Relaxed structures: Al0.6875Ga0.3125As0.5625P0.4375/Al0.1875Ga0.8125As0.125P0.875 on GaAs(001)

Each layer is strained to the substrate's lattice, and an alloy is one quasirandom cell.

A superlattice of the two layers (Al22As19Ga26P29), relaxed in r2SCAN:
96
Lattice="7.9917 0 0 0 7.9917 0 0 0 32.3616" pbc="T T T"
Al 0.049 4.012 0.699
Al 3.946 4.042 0.725
Al 3.991 7.942 0.676
Al 0.004 7.974 0.652
P 1.992 4.016 2.075
As 5.998 4.012 2.069
As 1.993 7.973 2.075
As 5.997 7.974 2.068
Al 1.994 2.046 3.406
Al 6 1.997 3.454
Al 2.026 5.947 3.462
Ga 5.962 5.993 3.509
As 0.016 2.017 4.846
As 3.982 2.01 4.816
P 3.98 5.98 4.828
As 0.014 5.976 4.867
Ga 0.052 0.003 6.238
Ga 3.995 4.035 6.207
Ga 3.95 7.951 6.169
Al 0.002 3.993 6.288
P 2.025 4.003 7.563
P 5.967 4.004 7.56
P 2.027 7.986 7.566
As 5.972 7.985 7.564
Al 2.053 2.002 8.867
Ga 5.937 2.049 8.909
Al 5.944 5.944 8.925
Al 2.047 5.991 8.876
As 0.015 5.98 10.249
As 0.014 2.012 10.254
P 3.98 2.011 10.258
P 3.98 5.982 10.259
Al 3.994 0.002 11.552
Al 3.951 3.995 11.592
Al 0.001 7.983 11.636
Al 0.048 4.005 11.678
P 2.028 4.003 12.993
As 5.968 4.001 12.996
As 2.025 7.988 13.004
As 5.967 7.988 13.002
Al 2.012 2.052 14.345
Al 5.983 2.003 14.397
Al 2.06 5.943 14.373
Ga 5.931 5.99 14.426
As 0.018 5.982 15.734
As 0.019 2.014 15.761
As 3.98 2.015 15.784
P 3.977 5.978 15.783
Al 0.054 7.979 17.129
Ga 3.941 7.951 17.127
Ga 0.002 4.015 17.175
Ga 3.994 4.038 17.175
P 1.993 4.015 18.489
P 5.998 4.015 18.487
P 1.993 7.973 18.491
As 5.998 7.975 18.468
Ga 1.961 2.005 19.777
Ga 6.03 2.043 19.806
Ga 1.994 5.987 19.831
Ga 5.997 5.952 19.858
P 0.005 2.005 21.143
As 3.99 2.001 21.153
P 0.005 5.987 21.162
P 3.991 5.988 21.156
Al 7.991 0 22.462
Ga 0.005 3.996 22.47
Ga 3.99 4.038 22.498
Al 3.996 7.947 22.5
P 1.993 4.001 23.788
P 5.997 4.002 23.789
P 1.99 7.986 23.783
P 6.001 7.985 23.785
Ga 1.998 2.006 25.089
Ga 5.992 2 25.096
Ga 1.992 5.985 25.097
Ga 6 5.991 25.108
P 0.005 2.006 26.408
P 3.99 2.003 26.408
P 0.006 5.985 26.41
P 3.989 5.987 26.412
Ga 3.954 0.002 27.71
Ga 0.002 4.001 27.724
Ga 3.993 3.993 27.736
Al 0.04 7.986 27.691
P 1.989 3.997 29.041
P 6.002 3.998 29.043
P 1.988 7.986 29.042
As 6.003 7.988 29.056
Ga 1.952 2 30.345
Ga 6.042 2.051 30.394
Ga 5.995 5.939 30.412
Ga 1.994 5.987 30.366
P 0.016 2.013 31.737
As 3.982 2.013 31.725
P 0.014 5.977 31.71
P 3.979 5.974 31.709
